Relaxed surfaces of Bi12HfO20 (I23)

Miller indices refer to the conventional cell with roughly a = 10.2 Å. A slab's termination, or an adsorbate's site, needn't be the most stable one. Unless it was free, the lattice is the bulk crystal's, which may come from another functional.

A (211) slab (36 Bi, 3 Hf and 60 O atoms), relaxed in r2SCAN+rVV10 with the first 36 atoms held:
99
Lattice="8.8167 0 0 0 14.3976 0 0 0 28.0421" pbc="T T F"
O 0.597 6.368 11.656
Bi 5.925 1.176 12.054
O 6.475 12.498 12.23
Bi 3.036 5.847 12.347
Bi 0.097 13.357 12.336
Bi 0.047 8.24 12.371
O 2.179 8.899 12.389
O 6.53 7.199 12.485
O 8.056 0.831 12.616
O 4.796 4.55 12.8
O 4.796 9.848 12.8
Bi 2.017 2.216 13.014
O 1.857 0 13.233
Bi 6.655 10.767 13.627
Bi 3.717 13.222 13.615
O 2.343 11.667 13.713
O 2.179 4.668 13.828
O 6.638 2.768 13.966
Bi 3.036 9.592 14.15
O 3.699 1.9 14.192
O 0.306 7.199 14.33
O 3.921 7.199 14.33
Hf 5.878 7.199 14.33
Bi 0.047 4.983 14.408
O 8.22 12.698 14.352
O 0.76 2.53 14.831
Bi 4.956 3.63 14.829
O 0.597 9.929 14.947
O 5.281 11.629 14.925
Bi 7.895 1.352 15.146
O 6.53 5.601 15.252
O 6.53 8.796 15.252
Bi 0.778 12.005 15.747
O 3.536 13.567 15.812
Bi 0.047 8.374 16.21
O 0.597 5.299 16.386
O 6.586 13.28 7.824
Bi 5.927 0.795 8.095
O 8.129 1.243 8.261
Bi 0.003 13.361 8.315
Bi 6.312 6.249 8.373
O 3.78 0.512 8.486
O 1.669 2.929 8.691
O 5.625 8.157 8.7
O 8.077 7.224 9.009
Bi 7.822 9.475 8.975
O 2.088 12.403 9.09
Bi 3.533 3.071 9.583
O 8.081 4.593 9.556
Bi 0.898 5.854 9.576
O 8.1 11.977 9.747
Bi 0.058 2.274 9.869
O 3.84 10.169 9.876
Hf 2.839 14.104 9.962
O 0.845 0.127 10.139
O 5.381 5.593 10.14
O 0.729 9.202 10.126
O 6.175 0.102 10.187
Bi 5.913 12.233 10.185
O 6.685 9.737 10.73
Bi 2.103 10.905 10.678
O 6.217 2.788 10.787
Bi 4.871 8.592 10.789
O 2.404 4.394 10.875
O 3.29 1.546 11.036
O 3.719 12.958 11.294
Bi 6.665 4.758 11.556
Bi 3.123 6.14 16.373
Bi 2.969 1.062 16.463
O 5.167 1.698 16.526
Bi 5.878 13.016 16.482
O 0.723 0.065 16.636
O 2.176 7.963 16.909
O 7.7 11.655 16.901
O 7.77 2.666 16.994
Bi 5.015 9.46 17.171
O 4.78 7.189 17.299
Bi 6.744 6.051 17.519
O 5.264 4.553 17.846
Bi 0.636 3.795 17.944
O 5.218 11.784 18.037
O 6.755 9.082 18.204
Bi 6.119 2.154 18.297
O 0.684 9.764 18.267
O 3.345 0.053 18.417
O 6.961 0.122 18.407
O 2.482 5.53 18.52
Hf 0.089 14.329 18.48
Bi 3.046 12.207 18.778
O 7.94 4.756 18.909
Bi 7.765 10.894 18.876
Bi 2.056 8.361 19.031
O 3.645 9.612 18.978
O 0.633 12.563 19.008
O 3.603 2.752 19.247
Bi 4.05 4.704 19.579
O 0.985 1.211 19.674
Bi 2.94 0.805 20.369
O 3.211 13.039 20.638

A (110) slab (24 Bi, 2 Hf and 40 O atoms), relaxed in r2SCAN+rVV10 with the first 28 atoms held:
66
Lattice="8.8167 0 0 -2.9389 8.3125 0 0 0 29.4595" pbc="T T F"
O 6.475 1.483 11.961
Bi 0.097 6.318 12.171
Bi 3.717 7.598 12.306
Bi 0.097 2.174 12.483
O 3.591 5.079 12.728
O 2.343 0.022 12.83
O 6.475 6.212 13.03
Bi 5.925 4.234 13.347
Bi 3.717 1.417 13.523
O -0.76 3.654 13.661
O 1.857 2.627 13.78
O 8.22 0.595 13.899
O 2.343 7.696 13.861
Bi 2.017 4.655 14.699
Bi -2.161 7.61 14.761
O 3.536 0.618 15.599
O 3.699 3.792 15.561
O 4.796 6.783 15.68
O 6.638 4.658 15.799
Bi 3.036 8.133 15.936
Bi -0.922 2.841 16.113
O 0.76 4.019 16.429
O 2.179 6.372 16.629
O 0.652 0.922 16.732
Bi 4.956 4.973 16.977
Bi 2.986 1.88 17.154
Bi 0.047 6.354 17.288
O 5.117 2.442 17.499
Bi 8.31 0.943 7.822
O 1.355 2.167 8.212
O -2.171 7.745 8.334
O 6.827 4.404 8.64
O 3.965 0.546 8.689
Bi 2.165 7.034 8.936
Bi 0.195 4.034 8.971
O 3.834 8.255 9.121
O 3.607 5.248 9.482
O -0.753 2.226 9.635
Bi 2.215 0.773 9.696
Bi 6.003 5.964 9.703
Bi 5.824 2.183 10.037
O -0.668 6.379 10.272
O 3.509 2.23 11.042
O 1.148 4.128 10.956
Hf 3.201 4.183 11.052
O 1.88 7.223 11.08
O 5.606 4.102 11.173
O 7.877 2.497 18.286
O 3.244 0.024 18.38
Hf -0.062 0.256 18.408
O 3.871 8.208 18.417
O 6.448 6.615 18.504
O 0.359 5.653 19.188
Bi 5.994 2.063 19.423
Bi 0.683 3.492 19.757
O 5.288 4.188 19.824
Bi 2.929 6.502 19.763
O 0.807 0.994 19.978
O 3.566 2.21 20.338
Bi 2.971 0.23 20.523
Bi 6.677 5.685 20.488
O -1.062 3.748 20.819
O 2.132 8.076 20.77
O 2.148 4.691 21.126
O 4.53 6.156 21.247
Bi 3.997 3.993 21.638

A (110) slab (36 Bi, 3 Hf and 60 O atoms), relaxed in r2SCAN+rVV10 with the first 31 atoms held:
99
Lattice="8.8167 0 0 -2.9389 8.3125 0 0 0 36.6584" pbc="T T F"
O 3.536 0.618 15.599
O 3.699 3.792 15.561
O 4.796 6.783 15.68
O 6.638 4.658 15.799
Bi 3.036 8.133 15.936
Bi -0.922 2.841 16.113
O 0.76 4.019 16.429
O 2.179 6.372 16.629
O 0.652 0.922 16.732
Bi 4.956 4.973 16.977
Bi 2.986 1.88 17.154
Bi 0.047 6.354 17.288
O 5.117 2.442 17.499
Hf 0 0 18.329
O 3.245 0 18.329
O 6.86 0 18.329
O -1.082 3.059 18.329
O -2.287 6.468 18.329
O 0.597 5.639 19.16
Bi 5.975 2.162 19.37
Bi 0.778 3.442 19.505
Bi 3.036 6.33 19.681
O 0.652 0.922 19.927
O 5.281 4.178 20.029
O 3.536 2.056 20.229
Bi 2.986 0.078 20.545
Bi 6.655 5.573 20.722
O 2.179 7.811 20.86
O 4.796 6.783 20.978
O -0.596 3.539 21.06
O 2.343 4.751 21.098
Bi 8.386 1.019 7.884
O 1.395 2.134 8.351
O -2.222 7.707 8.369
O 4.017 0.612 8.707
O 6.696 4.49 8.724
Bi 2.225 7.1 8.914
Bi 0.055 4.221 9.081
O 6.794 0.043 9.185
O 3.635 5.367 9.548
O -0.803 2.353 9.692
Bi 2.281 0.791 9.758
Bi 5.954 6.079 9.82
Bi 5.783 2.272 9.976
O -0.637 6.152 10.308
O 3.408 2.28 11.021
O 1.151 4.167 11.013
O 1.868 7.242 11.047
Hf 3.207 4.252 11.099
O 5.448 4.124 11.236
O 6.363 1.519 11.906
Bi 0.196 6.271 12.212
Bi 3.725 7.725 12.262
Bi 0.14 2.164 12.426
O -0.568 8.278 12.813
O 3.444 5.101 12.85
O 6.524 6.18 13.022
Bi 5.873 4.236 13.393
Bi 3.704 1.399 13.526
O -0.794 3.696 13.469
O 8.211 0.593 13.835
O 1.796 2.576 13.837
O 2.332 7.781 13.824
Bi 2.025 4.642 14.669
Bi -2.169 7.603 14.719
Bi 7.891 0.489 21.939
Bi 3.702 3.456 21.989
O 1.83 2.552 22.821
O 6.559 4.792 22.835
O -2.177 7.939 22.824
Bi 0.084 3.959 23.132
O 3.749 0.483 23.189
Bi 2.036 6.949 23.265
O 3.652 8.211 23.636
O 7.994 2.223 23.845
O 3.661 4.948 23.808
Bi 1.994 0.854 24.232
Bi 5.847 2.275 24.447
Bi 6.041 6.087 24.396
O -0.689 6.506 24.753
O 2.072 6.511 25.423
O 3.544 2.475 25.645
O 1.013 3.973 25.637
O 6.205 4.175 25.612
Hf 2.94 4.441 25.559
O 6.012 1.45 26.35
Bi 0.214 6.21 26.683
Bi 3.747 7.639 26.839
Bi -0.015 2.414 26.9
O 2.486 0.027 26.967
O 3.848 5.216 27.11
O -2.224 6.42 27.474
Bi 3.961 1.458 27.578
Bi 5.952 4.464 27.745
O 2.001 7.81 27.934
O -0.762 3.992 27.951
O 8.007 0.474 28.289
O 1.547 2.027 28.307
Bi -1.834 8.246 28.774

A (111) slab (48 Bi, 4 Hf and 80 O atoms), relaxed in r2SCAN+rVV10 with the first 59 atoms held:
132
Lattice="14.3976 0 0 7.1988 12.4687 0 0 0 25.8807" pbc="T T F"
O 15.228 2.442 10.76
O 8.899 10.528 10.76
O 19.066 11.967 10.76
O 12.698 4.178 10.924
O 18.828 8.908 10.924
O 11.667 11.852 10.924
Hf 14.398 8.312 11.52
Bi 8.24 2.198 11.567
Bi 13.357 2.162 11.618
Bi 4.983 4.234 11.567
Bi 8.374 6.037 11.567
Bi 20.244 10.486 11.618
Bi 9.592 12.289 11.618
O 7.199 4.156 11.826
O 6.368 1.483 12.117
O 9.929 4.774 12.117
O 5.299 6.212 12.117
O 14.398 6.468 12.173
O 12.8 9.235 12.173
O 15.995 9.235 12.173
O 16.928 4.658 12.28
Bi 12.005 5.573 12.298
Bi 17.966 7.61 12.298
O 9.967 7.949 12.28
Bi 13.222 11.754 12.298
O 16.298 12.331 12.28
O 0 0 12.503
O 14.398 3.059 13.378
O 9.848 10.939 13.378
O 18.947 10.939 13.378
Bi 10.829 0.499 13.538
Bi 2.216 2.841 13.538
Bi 8.551 9.129 13.538
O 8.899 2.216 13.699
O 4.668 3.654 13.699
O 8.029 6.599 13.699
O 4.43 0.595 13.863
O 11.667 3.539 13.863
O 5.499 8.334 13.863
Hf 0 0 14.459
Bi 15.438 6.354 14.506
Bi 12.181 8.39 14.506
Bi 15.573 10.193 14.506
Bi 5.847 2.174 14.557
Bi 9.592 3.976 14.557
Bi 6.158 6.318 14.557
O 14.398 8.312 14.765
O 1.597 0.922 15.112
O 12.8 0.922 15.112
O 13.567 5.639 15.056
O 17.128 8.93 15.056
O 12.498 10.369 15.056
O 7.199 10.624 15.112
Bi 13.222 3.442 15.237
O 16.298 4.019 15.219
O 9.729 8.814 15.219
Bi 19.204 9.73 15.237
Bi 10.767 11.766 15.237
O 17.166 12.105 15.219
O 5.567 3.1 7.528
O 8.93 3.271 7.528
O 7.1 6.098 7.528
Bi 8.159 0.809 7.802
Bi 3.819 4.998 7.802
Bi 9.618 6.662 7.802
O 16.241 6.15 7.957
O 11.603 7.798 7.957
O 15.349 10.99 7.957
O 5.974 0.168 8.13
O 11.265 5.09 8.13
O 4.357 7.211 8.13
Hf 7.199 4.156 8.191
Bi 12.186 0.069 8.732
Bi 1.166 1.881 8.732
Bi 12.929 6.428 8.692
Bi 16.764 7.982 8.692
Bi 8.245 10.519 8.732
Bi 13.501 10.527 8.692
O 0 0 8.997
O 2.731 0.663 9.156
Bi 5.031 1.703 9.179
O 12.458 2.034 9.156
Bi 10.407 3.505 9.179
Bi 6.158 7.261 9.179
O 6.407 9.772 9.156
O 9.656 0.544 9.294
O 2.842 3.834 9.294
O 9.098 8.09 9.294
O 7.244 2.271 9.37
O 5.544 5.06 9.37
O 8.809 5.138 9.37
O 14.398 8.312 9.523
O 11.912 6.866 10.518
O 16.893 6.883 10.518
O 14.388 11.188 10.518
Bi 15.744 4.962 10.581
Bi 10.822 8.822 10.581
Bi 16.626 11.154 10.581
O 7.199 4.156 15.368
O 4.633 2.693 16.331
O 9.749 2.666 16.331
O 7.215 7.11 16.331
O 15.751 6.602 16.674
O 12.239 7.996 16.674
O 15.203 10.34 16.674
Bi 8.614 0.834 16.799
Bi 3.614 4.592 16.799
O 11.728 4.741 16.786
Bi 9.368 7.043 16.799
O 18.826 7.786 16.786
O 12.639 12.41 16.786
Bi 12.167 0.23 17.258
Bi 1.314 1.817 17.258
Hf 7.199 4.156 17.332
Bi 13.505 6.416 17.348
Bi 16.486 8.488 17.348
Bi 13.202 10.033 17.348
Bi 8.115 10.422 17.258
O 0 0 17.509
O 2.839 0.521 17.684
O 12.527 2.198 17.684
O 6.231 9.75 17.684
O 7.209 2.28 17.884
O 5.569 5.086 17.884
O 8.819 5.103 17.884
Bi 4.768 1.445 18.083
Bi 10.763 3.407 18.083
Bi 6.066 7.617 18.083
O 10.11 0.774 18.196
O 2.814 3.327 18.196
O 14.398 8.312 18.189
O 8.673 8.368 18.196

A (301) slab (48 Bi, 4 Hf and 80 O atoms), relaxed in r2SCAN+rVV10 with the first 48 atoms held:
132
Lattice="10.1807 0 0 5.0903 16.0971 0 0 0 27.7846" pbc="T T F"
Bi 4.966 0.493 11.59
O 8.81 10.418 11.612
O 6.22 14.306 11.568
Bi 10.306 5.774 11.845
O 10.039 3.715 11.911
O 7.635 7.481 11.928
O 2.546 7.75 12.018
Hf 5.09 12.878 12.283
O 7.636 1.909 12.548
O 2.545 2.177 12.637
Bi 5.215 3.884 12.72
O 4.949 5.944 12.655
Bi 10.056 9.165 12.975
O 6.22 11.449 12.997
O 8.81 15.337 12.953
O 1.873 5.254 13.132
O 11.551 15.248 13.222
Bi 13.484 16.009 13.195
Bi 6.878 15.93 13.432
O 5.232 8.543 13.521
O 13.398 10.508 13.467
O 14.141 13.592 13.711
Bi 3.259 6.886 13.767
Bi 6.922 7.122 13.846
Bi 12.012 12.194 13.939
Bi 8.349 12.431 14.018
O 9.051 5.724 14.073
O 8.307 8.808 14.317
O 10.322 10.773 14.263
Bi 1.787 3.386 14.353
Bi 8.393 3.307 14.59
O 6.461 4.069 14.563
O 6.964 14.062 14.652
O 3.72 3.979 14.831
O 11.31 7.868 14.788
Bi 4.966 10.151 14.809
O 2.545 1.042 15.147
O 10.039 13.373 15.13
Bi 10.306 15.432 15.064
O 7.636 1.311 15.237
Hf 10.181 6.439 15.502
O 7.636 11.567 15.767
O 12.725 11.836 15.857
Bi 5.215 13.543 15.94
O 4.949 15.602 15.874
Bi 4.966 2.726 16.195
O 11.31 5.01 16.216
O 3.72 8.899 16.173
O 6.284 10.926 7.337
Bi 12.893 8.62 7.59
Bi 6.451 8.892 7.63
O 3.844 2.398 7.749
Bi 2.997 0.497 8.147
O 10.793 7.929 8.064
Bi 10.84 5.89 8.235
O 2.883 6.533 8.154
Bi 11.771 16.029 8.412
O 6.328 4.679 8.46
O 1.125 1.143 8.557
Bi 5.632 12.451 8.568
O 7.299 13.836 8.577
O 4.667 8.638 8.673
O 12.748 14.142 8.679
O 8.434 0.816 8.967
Hf 5.076 3.307 8.969
O 12.426 9.924 9.152
O 7.589 8.896 9.341
O 9.995 12.256 9.438
O 9.122 5.661 9.694
Bi 10.222 10.193 9.672
Bi 15.108 15.698 9.717
O 6.058 1.826 9.792
Bi 7.107 6.091 10.016
O 10.621 15.176 10.121
O 11.75 5.562 10.174
Bi 3.557 6.322 10.236
O 6.766 11.747 10.205
O 3.209 0.758 10.272
O 4.024 4.178 10.397
Bi 8.299 13.313 10.352
Bi 12.151 13.451 10.542
Bi 1.688 2.513 10.732
Bi 8.341 2.723 10.747
O 3.912 12.136 10.832
O 10.251 1.119 11.179
O 13.504 15.033 11.24
Bi 6.872 9.672 11.269
Bi 3.262 9.864 11.297
O 6.997 4.45 11.429
O 11.444 10.504 11.493
O 6.354 8.813 16.291
O 12.087 14.866 16.356
O 8.413 4.283 16.544
Bi 8.353 9.452 16.487
Bi 11.963 9.645 16.515
O 10.251 2.101 16.606
Bi 8.341 0.497 17.037
O 9.002 7.181 16.953
Bi 1.688 0.707 17.053
Bi 7.06 5.866 17.243
Bi 3.209 6.003 17.432
O 9.114 15.138 17.388
O 3.209 2.462 17.513
Bi 8.647 12.994 17.548
O 11.857 7.569 17.58
O 6.659 13.754 17.61
O 5.531 4.14 17.664
Bi 12.197 13.225 17.769
O 6.058 1.393 17.993
Bi 10.017 3.619 18.067
Bi 5.132 9.123 18.112
O 14.212 13.655 18.09
O 4.904 7.061 18.346
O 12.679 10.42 18.443
O 7.336 9.392 18.633
O 8.434 2.404 18.818
Hf 10.167 16.009 18.815
O 7.658 5.174 19.106
O 9.757 10.678 19.112
O 1.125 2.077 19.228
O 2.209 5.481 19.208
Bi 10.722 6.865 19.217
O 11.419 14.638 19.324
Bi 6.68 3.288 19.373
Bi 5.75 13.426 19.549
Bi 2.997 2.722 19.638
O 7.973 12.783 19.631
O 5.703 11.387 19.721
O 3.844 0.821 20.036
Bi 11.541 10.425 20.155
Bi 7.803 10.696 20.194
O 11.374 8.39 20.447

A (211) slab (36 Bi, 3 Hf and 60 O atoms), relaxed in r2SCAN+rVV10 with the first 38 atoms held:
99
Lattice="8.8167 0 0 0 14.3976 0 0 0 27.3626" pbc="T T F"
O 6.475 5.299 11.55
Bi 0.047 1.041 11.692
O 2.179 1.7 11.71
Bi 0.097 6.158 11.656
Bi 3.036 13.045 11.668
O 6.53 0 11.806
O 8.056 8.029 11.936
O 4.796 2.649 12.121
O 4.796 11.748 12.121
Bi 2.017 9.415 12.335
O 1.857 7.199 12.553
Bi 6.655 3.568 12.948
Bi 3.717 6.023 12.936
O 2.343 4.468 13.033
O 2.179 11.867 13.148
O 6.638 9.967 13.286
Bi 3.036 2.393 13.47
O 3.699 9.099 13.513
O 0.306 0 13.65
O 3.921 0 13.65
Hf 5.878 0 13.65
O 8.22 5.499 13.672
Bi 0.047 12.181 13.728
Bi 4.956 10.829 14.149
O 5.281 4.43 14.245
O 0.76 9.729 14.152
O 0.597 2.731 14.268
Bi 7.895 8.551 14.467
O 6.53 1.597 14.573
O 6.53 12.8 14.573
Bi 0.778 4.806 15.068
O 3.536 6.368 15.133
Bi 0.047 1.176 15.531
O 0.597 12.498 15.706
Bi 5.975 5.847 15.824
Bi 2.986 8.24 15.848
Bi 3.036 13.357 15.812
O 5.117 8.899 15.866
O 7.879 8.459 7.529
Bi 0.182 6.115 7.601
O 4.512 6.824 7.662
O 1.623 10.164 7.735
Bi 6.257 13.425 7.7
O 5.621 0.952 8.039
Bi 5.806 8.508 8.087
Bi 7.73 2.254 8.222
O 2.003 5.161 8.214
O 8.036 0.025 8.274
Bi 3.407 10.627 8.689
O 7.966 4.808 8.801
O 8.084 11.785 8.79
Bi 0.85 13.121 8.821
Hf 3.043 6.823 8.981
O 1.014 7.393 9.108
Bi 0.114 9.512 9.051
O 0.716 2.021 9.31
O 3.81 2.966 9.258
O 5.341 12.763 9.469
Bi 5.821 5 9.592
O 6.391 7.235 9.64
O 3.532 8.742 9.628
O 6.667 2.591 10.008
Bi 2.032 3.602 10.011
O 6.275 9.91 10.105
Bi 4.882 1.396 10.222
O 2.28 11.52 10.17
O 3.692 5.79 10.453
O 0.628 13.578 10.865
Bi 6.623 11.997 10.955
Bi 5.985 8.377 11.532
O 0.605 7.203 15.738
O 2.169 0.844 16.201
O 7.712 4.479 16.221
O 7.786 9.887 16.165
O 4.827 0.034 16.351
Bi 5.002 2.214 16.507
O 5.066 11.652 17.23
Bi 0.533 10.89 17.27
O 5.117 4.757 17.354
O 6.776 1.905 17.491
O 0.707 2.616 17.492
O 7.01 7.29 17.536
Bi 6.534 13.314 17.464
Hf 0.153 7.142 17.676
O 2.626 7.103 17.703
Bi 6.089 9.427 17.678
O 2.572 13.144 17.949
Bi 7.845 3.687 18.22
O 3.738 2.252 18.319
O 7.803 11.637 18.32
Bi 2.061 1.134 18.387
Bi 3.125 5.046 18.358
O 0.586 5.4 18.436
O 3.93 9.475 18.549
O 0.734 8.746 18.667
Bi 3.982 11.983 19.066
O 5.451 13.431 19.244
Bi 2.724 8.184 19.666
O 3.621 6.218 19.961

A (100) slab (36 Bi, 3 Hf and 60 O atoms), relaxed in r2SCAN+rVV10:
99
Lattice="10.1807 0 0 0 10.1807 0 0 0 30.2702" pbc="T T F"
Bi 2.991 5.127 7.521
Bi 7.189 5.054 7.521
O 8.948 4.078 7.771
O 1.232 6.103 7.771
O 7.893 0.975 8.383
Bi 9.626 2.193 8.36
O 5.933 3.68 8.416
O 4.248 6.501 8.416
Bi 0.555 7.988 8.36
O 2.288 9.206 8.383
O 3.29 4.16 9.392
O 6.891 6.021 9.392
Bi 6.727 1.845 9.923
Hf 5.09 5.09 9.945
Bi 3.454 8.336 9.923
O 1.078 2.327 10.012
O 9.103 7.854 10.012
Bi 3.084 1.936 10.205
Bi 7.097 8.244 10.205
O 8.641 2.673 10.301
O 1.54 7.508 10.301
O 5.99 3.887 11.246
O 4.191 6.293 11.246
O 2.645 0.007 11.316
O 7.535 10.174 11.316
Bi 1.806 4.979 11.787
Bi 8.374 5.202 11.787
Bi 10.006 1.775 11.945
Bi 0.174 8.406 11.945
O 3.042 3.032 12.021
O 7.139 7.149 12.021
O 0.09 3.76 12.54
O 10.091 6.42 12.54
O 5.216 1.361 12.6
O 4.965 8.82 12.6
Bi 6.893 0.143 13.313
O 8.242 1.913 13.28
Bi 4.953 3.309 13.296
Bi 5.228 6.872 13.296
O 1.939 8.268 13.28
Bi 3.287 10.038 13.313
O 7.614 4.958 13.736
O 2.567 5.223 13.736
O 1.097 1.13 13.974
O 9.084 9.05 13.974
Bi 8.353 3.288 15.008
Bi 1.828 6.892 15.008
Hf 0 0 15.135
O 3.744 2.54 15.062
O 6.437 7.64 15.062
O 6.437 2.54 15.208
O 3.744 7.64 15.208
Bi 1.828 3.288 15.262
Bi 8.353 6.892 15.262
O 9.084 1.13 16.296
O 1.097 9.05 16.296
O 2.567 4.958 16.535
O 7.614 5.223 16.535
Bi 3.287 0.143 16.957
O 1.939 1.913 16.99
Bi 5.228 3.309 16.974
Bi 4.953 6.872 16.974
O 8.242 8.268 16.99
Bi 6.893 10.038 16.957
O 4.965 1.361 17.671
O 10.091 3.76 17.73
O 0.09 6.42 17.73
O 5.216 8.82 17.671
O 7.139 3.032 18.249
O 3.042 7.149 18.249
Bi 0.174 1.775 18.325
Bi 10.006 8.406 18.325
Bi 8.374 4.979 18.483
Bi 1.806 5.202 18.483
O 7.535 0.007 18.954
O 4.191 3.887 19.024
O 5.99 6.293 19.024
O 2.645 10.174 18.954
O 1.54 2.673 19.969
O 8.641 7.508 19.969
Bi 7.097 1.936 20.065
Bi 3.084 8.244 20.065
Bi 3.454 1.845 20.347
O 9.103 2.327 20.258
Hf 5.09 5.09 20.325
O 1.078 7.854 20.258
Bi 6.727 8.336 20.347
O 6.891 4.16 20.879
O 3.29 6.021 20.879
O 2.288 0.975 21.887
Bi 0.555 2.193 21.91
O 4.248 3.68 21.854
O 5.933 6.501 21.854
Bi 9.626 7.988 21.91
O 7.893 9.206 21.887
O 1.232 4.078 22.499
O 8.948 6.103 22.499
Bi 2.991 5.054 22.749
Bi 7.189 5.127 22.749

A (332) slab (60 Bi, 5 Hf and 100 O atoms), relaxed in r2SCAN+rVV10 with the first 68 atoms held:
165
Lattice="14.3976 0 0 0 16.8827 0 0 0 26.9932" pbc="T T F"
Bi 8.551 2.69 11.271
Bi 13.045 8.297 11.315
Hf 7.199 6.139 11.597
O 9.099 10.229 11.646
O 5.499 1.964 11.73
Bi 6.023 9.664 11.764
O 0 10.403 11.841
O 8.029 0.226 11.87
Bi 1.176 3.906 12.039
O 5.601 7.161 12.079
O 8.796 7.161 12.079
O 0 13.568 12.17
Bi 12.181 2.131 12.353
O 2.768 5.913 12.409
Bi 2.216 13.381 12.365
O 4.668 14.21 12.383
Bi 10.767 5.583 12.485
O 0 2.1 12.622
O 12.498 4.175 12.55
O 7.199 4.436 12.56
O 8.899 12.793 12.633
O 11.667 14.125 12.564
Bi 1.041 0.126 12.708
Bi 6.158 0.1 12.764
O 2.731 2.758 12.801
Bi 4.806 3.577 12.84
Bi 10.829 11.074 12.773
O 9.729 2.672 12.982
O 2.649 9.049 12.969
O 11.748 9.049 12.969
O 4.43 11.226 13.077
Bi 9.592 14.676 13.171
Bi 1.352 7.294 13.441
O 13.567 16.4 13.374
Bi 5.847 12.901 13.485
Hf 0 10.744 13.768
O 1.9 14.833 13.816
O 12.698 6.568 13.9
Bi 13.222 14.268 13.934
O 0.831 4.831 14.041
O 7.199 15.007 14.012
Bi 8.374 8.511 14.21
O 1.597 11.765 14.249
O 12.8 11.765 14.249
O 7.199 1.289 14.341
Bi 9.415 1.102 14.536
Bi 4.983 6.736 14.524
O 11.867 1.931 14.553
O 9.967 10.518 14.579
O 4.468 1.847 14.735
O 5.299 8.779 14.721
O 0 9.041 14.731
Bi 3.568 10.187 14.656
O 1.7 0.515 14.804
O 7.199 6.704 14.792
Bi 8.24 4.73 14.878
Bi 13.357 4.704 14.934
Bi 3.63 15.679 14.944
O 9.929 7.363 14.971
Bi 12.005 8.182 15.01
O 4.55 13.653 15.139
O 9.848 13.653 15.139
O 2.53 7.277 15.152
O 11.629 15.83 15.247
Bi 2.393 2.398 15.342
O 6.368 4.122 15.544
Bi 8.551 11.899 15.612
Bi 13.045 0.623 15.656
O 14.373 9.466 7.071
O 0.826 0.335 7.741
Bi 0.774 11.491 7.687
O 14.147 3.266 7.987
Bi 12.414 9.422 8.064
Bi 2.409 3.736 8.288
O 11.415 4.425 8.261
O 4.298 5.031 8.259
Bi 1.209 8.058 8.298
O 13.144 11.377 8.375
Bi 10.922 2.098 8.547
O 8.878 3.285 8.612
O 2 10.029 8.634
O 12.432 0.373 8.846
Bi 9.421 5.221 8.847
O 4.106 2.37 8.914
Bi 1.289 15.472 8.929
O 3.318 16.253 8.898
Hf 14.276 1.439 8.979
O 13.611 7.909 9.048
Bi 5.753 3.868 9.093
Bi 13.206 4.618 9.276
O 13.023 14.358 9.485
O 0.883 12.439 9.625
O 1.918 5.229 9.696
O 7.292 5.582 9.732
O 1.541 2.377 9.889
O 12.574 2.734 10.046
Bi 8.365 16.194 9.979
O 7.231 8.723 10.241
O 11.839 9.603 10.195
Bi 4.605 14.668 10.173
Bi 3.525 0.989 10.346
O 10.011 1.33 10.295
Bi 9.278 8.586 10.41
O 0.268 16.743 10.398
Bi 3.585 6.442 10.483
O 1.747 8.115 10.45
O 4.455 9.469 10.477
Bi 13.354 12.487 10.463
Bi 12.212 15.917 10.542
Bi 8.204 12.55 10.609
O 7.274 14.44 10.591
O 10.007 15.124 10.619
O 5.425 16.519 10.586
O 4.813 4.55 10.909
O 9.78 4.543 10.864
Bi 2.477 10.089 10.889
O 2.541 14.926 10.92
O 11.509 6.736 10.953
O 6.411 11.851 11.313
Hf 7.207 15.29 15.923
O 9.043 2.628 15.962
Bi 5.996 1.693 16.099
O 14.341 6.115 16.346
O 7.918 9.119 16.296
O 5.538 11.092 16.25
Bi 1.287 13.062 16.271
O 8.829 16.3 16.321
O 5.635 16.39 16.298
Bi 11.995 11.351 16.418
O 0.016 2.589 16.451
O 7.133 13.523 16.741
Bi 2.081 5.931 16.779
O 4.899 6.617 16.767
Bi 5.932 9.115 16.84
Bi 0.822 9.381 16.846
O 14.375 11.379 16.841
Bi 10.565 14.928 16.788
O 2.853 15.066 16.803
O 11.627 6.565 16.942
O 8.841 5.285 16.989
O 2.88 11.935 16.951
O 12.423 13.346 16.977
O 2.978 1.23 17.105
Bi 10.733 3.316 17.148
O 9.941 11.792 17.13
Bi 4.79 12.919 17.123
O 11.51 1.224 17.158
Bi 9.651 7.146 17.196
O 13.349 8.82 17.423
O 4.359 3.606 17.481
Bi 5.902 4.917 17.518
Bi 1.459 16.438 17.71
O 1.412 7.327 18.127
Bi 13.44 6.711 18.246
O 0.704 14.251 18.246
Hf 14.295 2.973 18.364
O 13.166 4.514 18.396
O 12.448 15.765 18.35
Bi 13.192 13.939 18.883
Bi 3.376 2.025 19.019
O 10.285 2.658 19.021
O 1.736 3.299 18.966
Bi 11.472 0.829 19.263
O 13.387 1.557 19.359
O 2.351 0.152 19.455
